Relaxed structures: Fm-3m CaF2(111) on P-421m BaTe3(100)

8 cells of CaF2(111) on 3 of BaTe3(100), with [10-1] along [010]; the film is strained by +3.9% and −0.1% in the plane and −1.7% along its normal. The learned potential PET-MAD placed the film on the substrate, for up to three pairs of terminations. DFT then relaxed up to 6 Å on each side of the interface, with the rest of the substrate held and the rest of the film rigid, and the same atoms of each slab alone.

The interface (18 Ba, 48 Ca, 96 F and 54 Te atoms), relaxed in r2SCAN+rVV10:
216
Lattice="0 7.9709 0 -13.2792 0 0 0 0 56" pbc="T T F"
Te -11.101 1.982 6.91
Te -6.675 1.982 6.91
Te -2.248 1.982 6.91
Te -9.348 0.34 8.348
Te -4.922 0.34 8.348
Te -0.496 0.34 8.348
Ba -13.275 3.974 8.91
Ba -8.849 3.974 8.91
Ba -4.423 3.974 8.91
Te -11.026 6.573 9.971
Te -6.599 6.573 9.971
Te -2.173 6.573 9.971
Te -11.057 2.357 11.036
Te -6.63 2.357 11.036
Te -2.204 2.357 11.036
Ba -8.853 0 12.586
Ba -4.426 0 12.586
Ba 0 0 12.586
Te -12.742 3.985 12.586
Te -8.316 3.985 12.586
Te -3.889 3.985 12.586
Te -11.082 5.586 14.186
Te -6.655 5.586 14.186
Te -2.229 5.586 14.186
Te -11.05 1.601 14.97
Te -6.624 1.601 14.97
Te -2.197 1.601 14.97
Te -9.39 0 16.571
Te -4.964 0 16.571
Te -0.537 0 16.571
Ba -8.853 3.985 16.571
Ba -4.426 3.985 16.571
Ba 0 3.985 16.571
Te -11.05 6.37 18.172
Te -6.624 6.37 18.172
Te -2.197 6.37 18.172
Te -11.082 2.385 18.956
Te -6.655 2.385 18.956
Te -2.229 2.385 18.956
Ba -8.853 0 20.557
Ba -4.426 0 20.557
Ba 0 0 20.557
Te -12.742 3.985 20.557
Te -8.316 3.985 20.557
Te -3.889 3.985 20.557
Te -11.082 5.586 22.157
Te -6.655 5.586 22.157
Te -2.229 5.586 22.157
Te -11.05 1.601 22.941
Te -6.624 1.601 22.941
Te -2.197 1.601 22.941
Te -9.39 0 24.542
Te -4.964 0 24.542
Te -0.537 0 24.542
Ba -8.853 3.985 24.542
Ba -4.426 3.985 24.542
Ba 0 3.985 24.542
Te -2.174 6.332 26.072
Te -6.72 6.402 26.083
Te -11.022 6.401 26.178
Te -2.311 2.397 26.945
Te -6.743 2.426 27.129
Te -10.994 2.413 27.181
Ba -4.45 7.859 28.138
Ba -0.044 0.011 28.374
Te -4.064 4.028 28.47
Te -12.916 4.026 28.571
Te -8.405 4.071 28.733
Ba -8.87 0.142 29.09
Te -2.202 5.68 29.793
Te -6.485 5.718 30.023
Te -11.258 5.666 30.09
F -9.914 7.712 31.401
F -0.551 0.536 31.804
F -7.261 0.709 31.833
F -4.006 2.479 32.105
F -10.581 2.543 32.286
F -0.714 4.442 32.398
F -4.047 6.564 32.35
F -7.442 4.467 32.752
Ca -11.695 0.575 32.851
Ca -5.068 0.569 32.946
Ca -8.377 2.443 32.904
Ca -1.829 2.523 32.896
Ca -5.134 4.523 32.906
Ca -1.783 6.46 32.895
Ca -8.377 6.603 32.902
Ca -11.864 4.343 32.976
F -2.758 0.544 33.638
F -9.858 5.043 33.62
F -12.698 6.543 33.563
F -12.889 2.382 33.672
F -6.165 2.427 33.708
F -2.954 4.473 33.681
F -6.279 6.72 33.681
F -9.433 0.52 33.757
F -11.754 0.527 35.204
F -5.061 0.55 35.245
F -1.823 2.533 35.222
F -8.507 2.648 35.155
F -5.179 4.578 35.195
F -1.772 6.498 35.171
F -11.85 4.46 35.259
F -8.427 6.543 35.301
Ca -9.571 4.594 35.944
Ca -2.893 0.541 35.977
Ca -9.562 0.557 36.007
Ca -12.892 2.501 35.999
Ca -6.252 2.579 35.985
Ca -2.929 4.527 35.979
Ca -12.86 6.509 35.953
Ca -6.235 6.549 35.981
F -0.693 0.522 36.727
F -7.334 0.607 36.713
F -10.662 2.536 36.732
F -4.03 2.567 36.726
F -7.346 4.532 36.745
F -0.727 4.531 36.741
F -10.681 6.524 36.731
F -3.992 6.519 36.728
F -9.599 0.552 38.3
F -2.959 0.552 38.3
F -12.918 2.545 38.3
F -6.279 2.545 38.3
F -9.599 4.537 38.3
F -2.959 4.537 38.3
F -12.918 6.53 38.3
F -6.279 6.53 38.3
Ca -7.377 0.552 39.052
Ca -0.737 0.552 39.052
Ca -10.697 2.545 39.052
Ca -4.057 2.545 39.052
Ca -7.377 4.537 39.052
Ca -0.737 4.537 39.052
Ca -10.697 6.53 39.052
Ca -4.057 6.53 39.052
F -11.795 0.55 39.805
F -5.155 0.55 39.805
F -8.475 2.543 39.805
F -1.836 2.543 39.805
F -11.795 4.536 39.805
F -5.155 4.536 39.805
F -8.475 6.529 39.805
F -1.836 6.529 39.805
F -7.386 0.552 41.379
F -0.746 0.552 41.379
F -10.705 2.545 41.379
F -4.066 2.545 41.379
F -7.386 4.537 41.379
F -0.746 4.537 41.379
F -10.705 6.53 41.379
F -4.066 6.53 41.379
Ca -11.803 0.552 42.132
Ca -5.164 0.552 42.132
Ca -8.484 2.545 42.132
Ca -1.844 2.545 42.132
Ca -11.803 4.537 42.132
Ca -5.164 4.537 42.132
Ca -8.484 6.53 42.132
Ca -1.844 6.53 42.132
F -9.582 0.55 42.885
F -2.942 0.55 42.885
F -12.902 2.543 42.885
F -6.262 2.543 42.885
F -9.582 4.536 42.885
F -2.942 4.536 42.885
F -12.902 6.529 42.885
F -6.262 6.529 42.885
F -11.838 0.549 44.46
F -5.198 0.549 44.46
F -8.518 2.542 44.46
F -1.879 2.542 44.46
F -11.838 4.535 44.46
F -5.198 4.535 44.46
F -8.518 6.527 44.46
F -1.879 6.527 44.46
Ca -9.623 0.55 45.216
Ca -2.983 0.55 45.216
Ca -12.943 2.543 45.216
Ca -6.303 2.543 45.216
Ca -9.623 4.536 45.216
Ca -2.983 4.536 45.216
Ca -12.943 6.529 45.216
Ca -6.303 6.529 45.216
F -7.404 0.548 45.974
F -0.764 0.548 45.974
F -10.723 2.541 45.974
F -4.084 2.541 45.974
F -7.404 4.534 45.974
F -0.764 4.534 45.974
F -10.723 6.526 45.974
F -4.084 6.526 45.974
F -9.66 0.548 47.519
F -3.02 0.548 47.519
F -12.979 2.541 47.519
F -6.34 2.541 47.519
F -9.66 4.533 47.519
F -3.02 4.533 47.519
F -12.979 6.526 47.519
F -6.34 6.526 47.519
Ca -7.44 0.546 48.284
Ca -0.8 0.546 48.284
Ca -10.76 2.539 48.284
Ca -4.12 2.539 48.284
Ca -7.44 4.532 48.284
Ca -0.8 4.532 48.284
Ca -10.76 6.524 48.284
Ca -4.12 6.524 48.284
F -11.876 0.548 49.061
F -5.236 0.548 49.061
F -8.556 2.541 49.061
F -1.916 2.541 49.061
F -11.876 4.533 49.061
F -5.236 4.533 49.061
F -8.556 6.526 49.061
F -1.916 6.526 49.061

The strained slab of Fm-3m CaF2(111) alone (48 Ca and 96 F atoms), relaxed in r2SCAN+rVV10:
144
Lattice="0 7.9709 0 -13.2792 0 0 0 0 30.24" pbc="T T F"
F -7.328 0.54 6.655
F -0.689 0.538 6.656
F -10.647 2.53 6.655
F -4.009 2.533 6.652
F -7.329 4.521 6.656
F -0.689 4.524 6.653
F -10.65 6.52 6.652
F -4.009 6.515 6.653
Ca -11.767 0.535 7.43
Ca -5.127 0.537 7.431
Ca -8.445 2.53 7.43
Ca -1.808 2.529 7.43
Ca -11.768 4.519 7.43
Ca -5.127 4.522 7.429
Ca -8.45 6.515 7.431
Ca -1.808 6.514 7.43
F -9.545 0.535 8.196
F -2.904 0.537 8.196
F -12.866 2.531 8.195
F -6.222 2.527 8.195
F -9.543 4.523 8.193
F -2.904 4.521 8.196
F -12.864 6.51 8.194
F -6.227 6.516 8.194
F -11.805 0.536 9.739
F -5.165 0.535 9.74
F -8.485 2.531 9.738
F -1.847 2.528 9.739
F -11.805 4.521 9.738
F -5.165 4.522 9.738
F -8.484 6.515 9.74
F -1.846 6.514 9.738
Ca -9.59 0.536 10.497
Ca -2.949 0.535 10.497
Ca -12.91 2.528 10.497
Ca -6.27 2.528 10.497
Ca -9.59 4.522 10.496
Ca -2.95 4.52 10.497
Ca -12.909 6.513 10.497
Ca -6.269 6.513 10.496
F -7.372 0.536 11.252
F -0.731 0.534 11.253
F -10.691 2.527 11.252
F -4.052 2.527 11.252
F -7.372 4.52 11.252
F -0.733 4.521 11.252
F -10.692 6.516 11.252
F -4.051 6.513 11.253
F -9.629 0.535 12.827
F -2.99 0.535 12.827
F -12.949 2.528 12.827
F -6.31 2.528 12.827
F -9.629 4.521 12.827
F -2.99 4.521 12.827
F -12.949 6.514 12.827
F -6.31 6.514 12.827
Ca -7.408 0.535 13.58
Ca -0.768 0.535 13.58
Ca -10.727 2.528 13.58
Ca -4.088 2.528 13.58
Ca -7.408 4.521 13.58
Ca -0.768 4.521 13.58
Ca -10.727 6.514 13.58
Ca -4.088 6.514 13.58
F -11.826 0.534 14.332
F -5.186 0.534 14.332
F -8.506 2.526 14.332
F -1.866 2.526 14.332
F -11.826 4.519 14.332
F -5.186 4.519 14.332
F -8.506 6.512 14.332
F -1.866 6.512 14.332
F -7.416 0.535 15.907
F -0.777 0.535 15.907
F -10.736 2.528 15.907
F -4.096 2.528 15.907
F -7.416 4.521 15.907
F -0.777 4.521 15.907
F -10.736 6.514 15.907
F -4.096 6.514 15.907
Ca -11.834 0.535 16.659
Ca -5.194 0.535 16.659
Ca -8.514 2.528 16.659
Ca -1.875 2.528 16.659
Ca -11.834 4.521 16.659
Ca -5.194 4.521 16.659
Ca -8.514 6.514 16.659
Ca -1.875 6.514 16.659
F -9.613 0.534 17.412
F -2.973 0.534 17.412
F -12.932 2.526 17.412
F -6.293 2.526 17.412
F -9.613 4.519 17.412
F -2.973 4.519 17.412
F -12.932 6.512 17.412
F -6.293 6.512 17.412
F -11.869 0.533 18.987
F -5.229 0.533 18.987
F -8.549 2.525 18.987
F -1.909 2.525 18.987
F -11.869 4.518 18.987
F -5.229 4.518 18.987
F -8.549 6.511 18.987
F -1.909 6.511 18.987
Ca -9.654 0.534 19.743
Ca -3.014 0.534 19.743
Ca -12.973 2.526 19.743
Ca -6.334 2.526 19.743
Ca -9.654 4.519 19.743
Ca -3.014 4.519 19.743
Ca -12.973 6.512 19.743
Ca -6.334 6.512 19.743
F -7.434 0.532 20.502
F -0.795 0.532 20.502
F -10.754 2.524 20.502
F -4.114 2.524 20.502
F -7.434 4.517 20.502
F -0.795 4.517 20.502
F -10.754 6.51 20.502
F -4.114 6.51 20.502
F -9.69 0.531 22.046
F -3.051 0.531 22.046
F -13.01 2.524 22.046
F -6.37 2.524 22.046
F -9.69 4.517 22.046
F -3.051 4.517 22.046
F -13.01 6.51 22.046
F -6.37 6.51 22.046
Ca -7.471 0.529 22.811
Ca -0.831 0.529 22.811
Ca -10.791 2.522 22.811
Ca -4.151 2.522 22.811
Ca -7.471 4.515 22.811
Ca -0.831 4.515 22.811
Ca -10.791 6.508 22.811
Ca -4.151 6.508 22.811
F -11.906 0.531 23.588
F -5.267 0.531 23.588
F -8.586 2.524 23.588
F -1.947 2.524 23.588
F -11.906 4.517 23.588
F -5.267 4.517 23.588
F -8.586 6.51 23.588
F -1.947 6.51 23.588
